Relaxed structures from a DFT study of these cases:
- N on O's site with added H near the interface of amorphous HfO2 on amorphous In3GaZn2O8
- N on O's site near the interface of amorphous HfO2 on amorphous In3GaZn2O8

They can include metastable forms and reference structures, such as a clean host or a free molecule. Learned potentials proposed many of the starting structures, and made any amorphous part.

A periodic cell (Ga10HHf40In30NO159Zn20), relaxed in r2SCAN:
261
Lattice="11 0 0 0 11 0 0 0 26.6804" pbc="T T T"
O 4.316 5.738 0.328
In 1.714 9.273 0.271
O 5.051 0.012 0.519
Ga 0.835 4.094 0.737
O 3.455 8.262 0.728
In 9.615 1.844 0.944
O 10.512 5.41 0.911
Zn 5.037 1.884 1.062
O 0.385 7.804 1.125
O 6.966 5.31 1.429
Zn 6.896 7.417 1.43
O 7.435 9.646 1.464
O 8.846 7.341 1.593
In 9.617 9.396 1.805
O 0.542 2.636 1.898
O 0.702 10.217 1.925
In 1.841 0.974 2.045
O 1.915 5.024 2.041
In 4.835 9.506 1.961
In 3.643 6.495 2.114
Zn 7.222 0.424 2.232
In 8.851 5.276 2.318
O 3.534 2.187 2.388
Ga 0.712 6.464 2.392
O 9.235 0.419 2.485
O 6.364 2.263 2.535
Zn 5.899 4.116 2.457
O 9.085 3.21 2.738
O 5.366 7.604 2.757
O 3.128 10.429 2.959
Zn 3.005 3.787 3.35
O 2.099 7.336 3.285
O 4.568 5.01 3.481
O 5.813 10.699 3.505
O 10.507 5.883 3.662
In 1.552 9.249 3.736
Zn 4.319 0.903 3.761
In 10.933 3.467 3.928
O 10.266 9.093 3.9
Zn 7.72 2.413 3.969
O 0.695 1.347 4.193
O 7.879 5.627 4.231
In 9.98 0.158 4.526
In 5.769 6.581 4.658
In 9.229 7.375 4.666
O 7.274 8.099 4.849
O 1.837 3.807 4.915
O 8.023 0.692 4.957
In 6.65 9.953 5.306
O 3.589 1.462 5.397
O 9.786 3.693 5.628
O 7.044 3.09 5.681
O 3.849 6.897 5.676
O 1.832 9.172 5.785
Ga 8.062 4.653 5.851
In 1.617 1.686 6.088
In 2.614 5.29 6.245
O 4.724 9.723 6.241
O 6.293 5.502 6.361
O 10.759 0.139 6.482
O 9.844 7.982 6.546
Ga 3.38 8.45 6.544
Ga 4.221 0.429 6.817
Zn 5.478 3.567 6.864
Zn 0.263 9.218 6.936
In 7.622 1.421 6.98
O 7.451 10.343 7.203
O 5.551 1.548 7.395
O 8.793 5.357 7.432
O 0.994 5.625 7.433
H 2.034 10.714 7.389
O 3.79 4.189 7.5
In 10.546 4.07 7.668
N 2.677 0.35 7.861
O 0.856 2.421 7.901
Ga 9.124 7.093 7.944
O 9.077 2.355 8.07
Zn 6.358 6.054 8.174
O 2.916 8.093 8.299
In 10.377 0.637 8.507
O 6.32 4.073 8.788
O 7.513 7.564 8.756
O 0.499 9.769 8.829
Zn 1.475 6.77 8.964
In 7.032 9.684 9.106
Zn 2.152 1.881 9.306
O 10.409 7.043 9.275
Zn 5.41 1.295 9.397
In 4.298 4.448 9.56
In 2.679 9.803 9.558
O 4.99 10.371 9.627
O 7.284 1.207 9.687
In 8.006 3.361 9.747
O 9.06 10.043 9.714
O 10.03 4.272 9.789
O 5.272 6.41 9.828
O 3.987 2.426 9.877
O 2.636 5.655 10.22
Ga 10.514 8.823 10.232
O 10.456 1.215 10.48
O 1.353 8.052 10.689
O 2.323 0.452 10.778
Ga 9.795 5.925 10.78
In 7.004 7.065 11.006
In 3.759 7.197 11.089
In 8.551 0.568 11.224
O 1.662 2.97 11.173
O 7.998 5.261 11.168
O 6.671 9.097 11.195
O 9.164 7.668 11.325
In 10.617 3.044 11.56
O 3.565 9.15 11.62
Ga 5.172 10.131 11.59
Zn 0.758 0.395 11.846
O 8.509 2.693 11.751
In 3.56 1.923 11.926
O 4.064 4.087 12.068
In 2.031 4.796 12.101
O 10.803 9.701 12.06
O 5.442 0.903 12.242
O 10.87 5.251 12.171
O 5.39 6.773 12.54
In 1.348 8.362 12.777
Zn 8.061 4.208 12.897
O 8.095 10.732 13.04
O 10.82 1.525 13.139
In 9.126 8.81 13.087
Ga 4.991 5.106 13.25
O 2.573 6.599 13.187
O 2.622 1.017 13.586
O 5.222 9.866 13.687
O 6.404 4.099 13.791
O 10.712 7.521 13.866
O 1.231 3.943 13.957
Zn 5.87 8.051 13.988
O 7.725 7.713 14.068
Hf 6.367 0.444 14.217
Zn 3.386 10.381 14.335
O 9.202 4.609 14.407
Hf 10.979 5.607 14.372
Zn 9.773 0.729 14.655
Hf 1.181 2.046 14.685
O 2.244 8.784 14.671
O 4.316 5.306 14.986
O 5.201 1.946 15.094
Hf 3.138 7 15.337
O 8.08 0.457 15.4
O 0.476 10.954 15.371
Zn 8.291 6.728 15.564
O 10.426 2.436 15.659
O 4.895 7.987 15.674
Hf 5.816 3.913 15.766
O 1.489 5.93 15.835
O 2.455 2.393 16.23
O 5.858 10.783 16.184
O 10.002 5.97 16.254
O 3.114 10.735 16.29
O 7.482 2.824 16.378
Hf 9.257 3.879 16.424
O 6.943 5.472 16.376
Hf 1.361 9.755 16.66
Hf 4.339 1.222 16.846
O 7.642 7.962 17.045
Hf 5.813 8.954 17.2
Hf 7.788 0.936 17.321
O 4.656 3.426 17.344
O 2.508 7.845 17.29
O 10.801 8.308 17.371
O 0.137 4.126 17.592
Hf 0.647 6.438 17.657
O 9.481 10.702 17.66
Hf 2.019 3.333 17.913
O 8.623 4.666 18.213
O 5.943 1.293 18.317
O 9.24 2.096 18.251
Hf 7.073 6.038 18.344
Hf 9.042 8.826 18.331
O 5.305 7.406 18.427
O 4.491 9.92 18.527
O 7.227 10.044 18.525
O 1.289 10.686 18.469
O 3.362 1.897 18.676
O 2.185 5.202 18.718
O 0.893 2.15 19.125
Hf 10.484 0.58 19.229
O 5.977 4.836 19.348
Hf 3.59 8.164 19.347
Hf 5.237 3.017 19.438
Hf 10.046 3.695 19.431
O 10.674 5.888 19.503
O 8.341 7.207 19.49
O 1.474 7.735 19.735
O 10.009 9.501 19.997
Hf 5.906 10.719 20.039
Hf 2.502 0.681 20.083
O 6.824 2.454 20.506
Hf 1.52 5.795 20.637
O 4.517 1.052 20.729
O 9.824 1.957 20.709
O 8.715 4.516 20.737
O 3.617 6.604 20.651
O 2.72 9.714 20.727
O 5.095 9.062 20.919
O 0.639 0.195 21.005
O 0.487 4.006 21.036
O 4.275 3.704 21.129
Hf 9.288 6.365 21.138
Hf 0.7 9.087 21.188
O 7.34 10.686 21.39
O 2.298 1.935 21.712
O 0.094 6.996 21.883
Hf 7.487 3.495 21.996
Hf 0.319 2.157 22.078
O 8.024 7.629 22.095
Hf 4.391 5.507 22.2
O 6.403 5.213 22.383
O 2.255 5.652 22.532
Hf 4.145 2.16 22.645
Hf 3.907 9.143 22.584
Hf 8.202 9.543 22.668
O 1.96 8.575 22.818
O 10.216 9.417 22.798
O 4.182 0.042 23.116
O 8.846 5.381 23.09
O 6.183 2.371 23.257
O 8.889 2.62 23.282
O 4.802 7.373 23.274
O 4.029 4.067 23.611
O 0.603 0.683 23.73
O 0.436 3.26 23.81
Hf 7.245 6.6 23.801
Hf 1.345 6.88 23.821
O 7.261 8.662 24.266
O 8.605 10.932 24.266
Hf 9.726 4.207 24.534
O 3.213 1.855 24.561
Hf 7.511 1.719 24.686
Hf 10.504 10.258 24.692
O 6.123 0.2 24.929
O 10.918 5.923 24.898
O 3.74 9.204 24.858
O 5.745 5.797 25.004
O 2.794 6.31 25.047
O 0.582 8.514 25.241
Hf 4.114 0.126 25.261
Hf 1.173 1.899 25.276
O 8.05 3.519 25.502
O 8.385 6.289 25.504
Hf 3.863 4.313 25.583
Hf 4.472 7.386 25.593
Hf 7.276 9.893 26.072
O 10.832 0.575 26.207
O 10.598 3.135 26.189
O 9.285 9.154 26.213
O 5.302 3.146 26.334
O 2.167 3.528 26.28
Zn 6.762 4.701 26.301
Hf 10.022 7.127 26.344
O 2.373 0.323 26.506
O 6.026 8.3 26.561
O 7.907 0.973 26.66

A periodic cell (Ga10HHf40In30NO159Zn20, charge +1, net moment 1 μB), relaxed in r2SCAN:
261
Lattice="11 0 0 0 11 0 0 0 26.6804" pbc="T T T"
O 4.328 5.748 0.333
In 1.706 9.265 0.257
O 5.048 0.021 0.514
Ga 0.827 4.095 0.735
O 3.451 8.271 0.728
In 9.609 1.853 0.931
O 10.492 5.405 0.904
Zn 5.023 1.889 1.071
O 0.379 7.803 1.133
O 6.978 5.315 1.414
Zn 6.884 7.407 1.428
O 7.398 9.658 1.471
O 8.833 7.348 1.625
In 9.593 9.398 1.78
O 0.55 2.634 1.906
O 0.674 10.233 1.895
In 1.852 0.977 1.98
O 1.919 5.056 1.99
In 4.84 9.516 1.956
In 3.63 6.517 2.109
Zn 7.182 0.441 2.225
In 8.851 5.253 2.317
O 9.201 0.419 2.443
O 3.539 2.179 2.412
Zn 5.875 4.139 2.42
Ga 0.704 6.459 2.398
O 6.385 2.295 2.49
O 9.11 3.2 2.765
O 5.356 7.615 2.758
O 3.106 10.433 2.927
Zn 2.998 3.808 3.305
O 2.082 7.34 3.301
O 4.571 5.029 3.474
O 5.763 10.728 3.521
O 10.484 5.893 3.654
In 1.519 9.26 3.67
Zn 4.23 0.881 3.817
Zn 7.684 2.462 3.948
O 10.241 9.113 3.902
In 10.962 3.445 3.967
O 0.671 1.318 4.224
O 7.858 5.614 4.237
In 9.907 0.19 4.443
In 9.173 7.376 4.588
In 5.742 6.579 4.661
O 1.835 3.925 4.819
O 7.236 8.107 4.848
O 7.959 0.714 4.914
In 6.615 9.959 5.302
O 3.492 1.393 5.475
O 7.019 3.12 5.678
O 9.781 3.688 5.652
O 3.814 6.925 5.67
O 1.819 9.312 5.737
Ga 8.069 4.668 5.871
In 1.505 1.24 6.176
In 2.601 5.276 6.21
O 4.719 9.733 6.306
O 6.303 5.533 6.385
O 10.579 0.117 6.452
O 9.812 7.872 6.498
Ga 3.331 8.486 6.509
Zn 0.136 9.192 6.7
Ga 4.212 0.433 6.89
In 7.594 1.441 6.916
Zn 5.475 3.603 6.873
O 7.476 10.361 7.195
O 5.541 1.564 7.425
O 3.805 4.246 7.511
O 8.784 5.295 7.5
O 1.013 5.565 7.471
In 10.58 4.013 7.658
N 2.61 0.135 7.874
O 0.846 2.269 7.937
Ga 9.142 7.037 7.95
O 9.031 2.365 8.056
Zn 6.351 6.061 8.198
O 2.88 8.11 8.265
H 1.27 10.27 8.342
In 10.207 0.629 8.508
O 0.429 9.791 8.603
O 6.31 4.045 8.822
O 7.546 7.558 8.777
Zn 1.508 6.771 8.951
In 7.094 9.694 9.105
O 10.443 7.046 9.279
Zn 5.468 1.326 9.432
Zn 2.049 1.94 9.424
In 4.287 4.442 9.563
In 2.959 9.719 9.65
O 7.338 1.107 9.701
In 8.024 3.367 9.746
O 9.144 9.998 9.723
O 5.063 10.375 9.666
O 10.072 4.232 9.792
O 3.967 2.396 9.86
O 5.292 6.402 9.861
O 2.632 5.675 10.251
Ga 10.513 8.773 10.3
O 10.475 1.19 10.478
O 2.33 0.405 10.718
O 1.363 8.194 10.65
Ga 9.829 5.887 10.773
In 7.048 7.052 11.01
O 1.67 2.931 11.183
O 8.034 5.241 11.165
In 3.824 7.11 11.22
O 6.769 9.094 11.203
In 8.591 0.548 11.282
O 9.217 7.634 11.355
In 10.614 3.021 11.59
O 3.679 9.103 11.64
O 8.504 2.677 11.742
Ga 5.285 10.108 11.658
Zn 0.796 0.37 11.856
In 3.601 1.89 11.927
O 4.084 4.07 12.056
In 2.043 4.76 12.117
O 10.799 9.701 12.104
O 10.895 5.22 12.17
O 5.482 0.901 12.254
O 5.474 6.727 12.582
In 1.353 8.348 12.781
Zn 8.065 4.189 12.907
O 10.823 1.5 13.134
O 2.62 6.596 13.133
In 9.145 8.785 13.13
O 8.123 10.713 13.083
Ga 5.024 5.056 13.269
O 2.615 0.962 13.539
O 5.274 9.85 13.696
O 6.417 4.033 13.81
O 1.246 3.905 13.949
O 10.743 7.482 13.862
Zn 5.908 8.023 14.035
O 7.756 7.674 14.086
Hf 6.387 0.452 14.269
Zn 3.417 10.356 14.34
O 9.218 4.562 14.408
Hf 10.986 5.568 14.381
O 2.276 8.758 14.644
Zn 9.784 0.696 14.67
Hf 1.192 2.002 14.695
O 4.322 5.291 14.982
O 5.188 1.93 15.113
O 8.092 0.457 15.429
Hf 3.153 6.996 15.356
O 0.492 10.922 15.36
Zn 8.304 6.707 15.601
O 10.448 2.409 15.658
O 4.908 7.977 15.691
Hf 5.815 3.899 15.797
O 1.502 5.908 15.818
O 2.462 2.363 16.227
O 10.014 5.944 16.247
O 5.862 10.769 16.192
O 3.121 10.71 16.278
O 7.481 2.814 16.392
Hf 9.27 3.847 16.436
O 6.929 5.47 16.385
Hf 1.369 9.735 16.682
Hf 4.336 1.196 16.868
O 7.652 7.956 17.053
Hf 5.825 8.945 17.224
O 2.503 7.835 17.266
Hf 7.798 0.932 17.352
O 4.636 3.418 17.355
O 10.806 8.292 17.371
O 0.153 4.115 17.585
Hf 0.658 6.419 17.653
O 9.49 10.698 17.671
Hf 2.038 3.324 17.911
O 9.256 2.102 18.239
O 8.637 4.666 18.205
O 5.946 1.286 18.326
Hf 9.054 8.819 18.342
Hf 7.083 6.03 18.357
O 5.314 7.404 18.443
O 4.495 9.925 18.526
O 7.234 10.04 18.535
O 1.298 10.679 18.468
O 3.365 1.879 18.68
O 2.195 5.196 18.712
O 0.906 2.149 19.125
Hf 10.496 0.58 19.234
O 5.985 4.822 19.346
Hf 10.061 3.699 19.435
Hf 3.613 8.167 19.387
Hf 5.237 3.009 19.452
O 10.688 5.887 19.496
O 8.35 7.203 19.496
O 1.499 7.736 19.738
O 10.02 9.496 20.002
Hf 5.907 10.721 20.05
Hf 2.506 0.683 20.101
O 6.832 2.446 20.505
Hf 1.533 5.793 20.638
O 4.52 1.054 20.736
O 9.829 1.958 20.701
O 8.717 4.517 20.729
O 3.629 6.591 20.659
O 2.722 9.719 20.742
O 5.087 9.054 20.915
O 0.639 0.195 21.007
O 0.491 4.008 21.036
O 4.28 3.703 21.139
Hf 9.296 6.363 21.146
Hf 0.706 9.084 21.196
O 7.339 10.682 21.395
O 2.297 1.938 21.72
O 0.104 6.994 21.878
Hf 7.491 3.494 21.992
Hf 0.315 2.156 22.083
O 8.027 7.625 22.094
Hf 4.396 5.504 22.22
O 6.409 5.212 22.383
O 2.257 5.649 22.536
Hf 3.905 9.144 22.599
Hf 4.147 2.162 22.655
Hf 8.206 9.537 22.668
O 1.962 8.573 22.828
O 10.221 9.411 22.799
O 4.187 0.043 23.117
O 8.852 5.381 23.086
O 6.187 2.372 23.252
O 8.898 2.62 23.273
O 4.802 7.377 23.279
O 4.029 4.063 23.624
O 0.599 0.682 23.724
O 0.438 3.264 23.811
Hf 7.248 6.6 23.802
Hf 1.345 6.875 23.824
O 7.264 8.66 24.265
O 8.609 10.928 24.259
Hf 9.724 4.209 24.533
O 3.209 1.849 24.561
Hf 7.516 1.712 24.676
Hf 10.502 10.26 24.691
O 6.123 0.198 24.921
O 10.92 5.921 24.902
O 3.735 9.207 24.861
O 5.745 5.798 24.999
O 2.793 6.308 25.053
O 0.572 8.509 25.243
Hf 4.116 0.129 25.261
Hf 1.171 1.903 25.267
O 8.049 3.514 25.494
O 8.387 6.286 25.502
Hf 3.854 4.322 25.594
Hf 4.475 7.387 25.594
Hf 7.269 9.895 26.071
O 10.831 0.581 26.2
O 10.597 3.138 26.189
O 9.277 9.154 26.221
O 5.29 3.157 26.348
O 2.166 3.515 26.287
Zn 6.758 4.693 26.291
Hf 10.021 7.119 26.347
O 2.37 0.322 26.507
O 7.908 0.971 26.645
O 6.026 8.298 26.557

A periodic cell (Ga10HHf40In30NO159Zn20, charge +1, net moment 1 μB), relaxed in r2SCAN:
261
Lattice="11 0 0 0 11 0 0 0 26.6804" pbc="T T T"
O 4.338 5.745 0.331
In 1.711 9.265 0.251
O 5.055 0.031 0.509
Ga 0.837 4.098 0.736
O 3.454 8.272 0.723
In 9.619 1.857 0.931
O 10.498 5.409 0.899
Zn 5.049 1.904 1.06
O 0.379 7.812 1.142
O 6.983 5.317 1.415
Zn 6.89 7.407 1.435
O 7.402 9.662 1.471
O 8.837 7.353 1.649
In 9.598 9.404 1.78
In 1.878 0.984 1.949
O 0.569 2.635 1.912
In 4.853 9.521 1.946
O 0.68 10.247 1.887
O 1.928 5.069 1.98
In 3.635 6.523 2.102
Zn 7.193 0.451 2.217
In 8.861 5.244 2.31
O 9.21 0.423 2.439
O 3.556 2.196 2.391
Ga 0.712 6.464 2.403
O 6.395 2.308 2.492
Zn 5.892 4.154 2.452
O 9.126 3.195 2.763
O 5.353 7.622 2.759
O 3.119 10.446 2.91
Zn 3.01 3.814 3.298
O 2.09 7.35 3.305
O 4.574 5.045 3.486
O 5.775 10.737 3.512
O 10.489 5.889 3.648
In 1.526 9.276 3.645
Zn 4.247 0.898 3.797
O 10.244 9.125 3.912
Zn 7.699 2.464 3.95
In 10.98 3.443 3.976
O 7.855 5.605 4.225
O 0.68 1.319 4.256
In 9.919 0.205 4.44
In 9.158 7.371 4.551
In 5.726 6.594 4.672
O 1.847 3.962 4.8
O 7.228 8.11 4.833
O 7.976 0.712 4.911
In 6.616 9.963 5.293
O 3.519 1.421 5.452
O 9.79 3.683 5.649
O 7.042 3.115 5.68
O 3.801 6.952 5.718
O 1.791 9.377 5.713
Ga 8.079 4.667 5.862
In 1.539 1.176 6.192
In 2.607 5.272 6.223
O 4.71 9.743 6.294
O 6.307 5.536 6.377
O 10.577 0.103 6.484
O 9.806 7.807 6.47
Ga 3.29 8.534 6.493
Zn 0.062 9.192 6.615
Ga 4.261 0.471 6.863
In 7.649 1.433 6.921
Zn 5.497 3.604 6.876
O 7.471 10.353 7.18
O 5.593 1.584 7.416
O 3.827 4.254 7.516
O 8.775 5.257 7.509
O 1.018 5.538 7.486
In 10.579 3.984 7.664
N 2.684 0.218 7.883
O 0.867 2.258 7.935
Ga 9.148 6.999 7.943
O 9.084 2.325 8.072
Zn 6.356 6.062 8.191
O 2.703 8.236 8.247
In 10.326 0.599 8.529
H 1.24 9.097 8.469
O 0.358 9.518 8.621
O 6.324 4.061 8.834
O 7.559 7.553 8.766
Zn 1.473 6.698 9.002
In 7.123 9.69 9.094
O 10.418 6.963 9.295
Zn 5.493 1.357 9.422
Zn 2.07 1.966 9.428
In 4.308 4.449 9.573
In 3.019 9.864 9.614
O 7.353 1.147 9.713
In 8.037 3.345 9.745
O 9.153 10.024 9.717
O 5.114 10.404 9.652
O 10.073 4.202 9.808
O 5.267 6.442 9.833
O 3.984 2.403 9.868
O 2.646 5.657 10.251
Ga 10.499 8.725 10.284
O 10.517 1.17 10.489
O 1.347 8.099 10.696
O 2.335 0.447 10.757
Ga 9.809 5.86 10.787
In 7.029 7.045 10.996
O 1.682 2.953 11.187
O 8.014 5.231 11.169
In 3.78 7.151 11.196
O 6.786 9.095 11.195
In 8.611 0.545 11.273
O 9.198 7.626 11.348
In 10.632 3.01 11.599
O 3.688 9.148 11.582
Ga 5.31 10.118 11.653
O 8.529 2.667 11.756
Zn 0.804 0.345 11.885
In 3.61 1.904 11.943
O 4.088 4.075 12.062
In 2.047 4.77 12.131
O 10.787 9.687 12.091
O 10.89 5.217 12.183
O 5.492 0.909 12.26
O 5.446 6.746 12.559
In 1.316 8.329 12.797
Zn 8.064 4.174 12.909
O 10.83 1.49 13.145
O 2.622 6.601 13.144
In 9.12 8.783 13.115
O 8.117 10.716 13.076
Ga 5.022 5.079 13.265
O 2.624 0.974 13.557
O 5.268 9.851 13.687
O 6.413 4.053 13.808
O 10.71 7.477 13.878
O 1.244 3.906 13.957
Zn 5.894 8.023 14.027
O 7.74 7.669 14.083
Hf 6.387 0.452 14.264
Zn 3.412 10.355 14.338
O 9.209 4.559 14.417
Hf 10.974 5.563 14.388
O 2.265 8.76 14.644
Zn 9.785 0.698 14.677
Hf 1.193 2.004 14.704
O 4.322 5.299 14.982
O 5.191 1.934 15.111
O 8.091 0.456 15.427
Hf 3.148 6.997 15.355
O 0.492 10.926 15.367
Zn 8.3 6.709 15.597
O 10.447 2.412 15.665
O 4.902 7.983 15.687
Hf 5.814 3.903 15.792
O 1.496 5.913 15.821
O 2.465 2.368 16.234
O 5.859 10.769 16.188
O 10.006 5.942 16.257
O 3.121 10.711 16.28
O 7.478 2.813 16.393
Hf 9.265 3.847 16.443
O 6.93 5.469 16.389
Hf 1.369 9.736 16.684
Hf 4.336 1.2 16.864
O 7.651 7.958 17.052
Hf 5.824 8.947 17.22
O 2.504 7.838 17.271
Hf 7.796 0.933 17.35
O 4.641 3.422 17.356
O 10.805 8.293 17.372
O 0.151 4.117 17.592
Hf 0.654 6.42 17.656
O 9.49 10.699 17.671
Hf 2.036 3.327 17.917
O 9.254 2.102 18.242
O 8.632 4.664 18.215
O 5.945 1.287 18.324
Hf 9.052 8.82 18.341
Hf 7.08 6.031 18.359
O 5.312 7.404 18.439
O 4.494 9.925 18.526
O 7.233 10.041 18.532
O 1.298 10.68 18.471
O 3.367 1.882 18.68
O 2.194 5.199 18.714
O 0.906 2.148 19.128
Hf 10.495 0.58 19.235
Hf 5.239 3.011 19.449
Hf 10.059 3.699 19.439
O 5.983 4.827 19.354
Hf 3.609 8.168 19.38
O 10.685 5.889 19.5
O 8.348 7.205 19.496
O 1.496 7.737 19.739
O 10.019 9.497 20.002
Hf 5.908 10.72 20.048
Hf 2.507 0.683 20.098
O 6.833 2.448 20.503
Hf 1.532 5.796 20.639
O 4.522 1.056 20.734
O 9.828 1.958 20.704
O 8.723 4.519 20.738
O 3.628 6.595 20.658
O 2.723 9.719 20.741
O 5.09 9.055 20.915
O 0.641 0.195 21.008
O 0.494 4.008 21.036
O 4.281 3.704 21.136
Hf 9.296 6.367 21.146
Hf 0.706 9.086 21.196
O 7.341 10.685 21.393
O 2.3 1.938 21.717
O 0.105 6.997 21.881
Hf 7.49 3.495 21.992
Hf 0.319 2.156 22.08
O 8.028 7.63 22.095
Hf 4.4 5.506 22.214
O 6.413 5.215 22.382
O 2.26 5.651 22.535
Hf 3.907 9.146 22.595
Hf 4.15 2.164 22.651
Hf 8.205 9.543 22.67
O 1.962 8.577 22.829
O 10.22 9.414 22.8
O 4.193 0.045 23.113
O 8.856 5.389 23.093
O 6.188 2.376 23.254
O 8.895 2.625 23.278
O 4.803 7.378 23.278
O 4.031 4.067 23.619
O 0.601 0.684 23.722
O 0.44 3.265 23.809
Hf 7.254 6.604 23.803
Hf 1.349 6.877 23.823
O 7.264 8.664 24.267
O 8.611 10.934 24.263
Hf 9.729 4.212 24.534
O 3.211 1.851 24.554
Hf 7.515 1.721 24.682
Hf 10.503 10.264 24.69
O 6.129 0.199 24.918
O 10.923 5.925 24.903
O 3.74 9.21 24.86
O 5.751 5.801 24.997
O 2.796 6.311 25.055
O 0.574 8.511 25.244
Hf 4.123 0.132 25.255
Hf 1.175 1.907 25.261
O 8.059 3.519 25.504
O 8.389 6.298 25.509
Hf 3.862 4.322 25.589
Hf 4.48 7.388 25.59
Hf 7.272 9.898 26.071
O 10.836 0.587 26.197
O 10.609 3.143 26.192
O 9.28 9.157 26.224
O 5.307 3.149 26.317
O 2.176 3.513 26.288
Zn 6.761 4.697 26.293
Hf 10.027 7.12 26.349
O 2.375 0.323 26.498
O 6.027 8.302 26.564
O 7.91 0.976 26.65
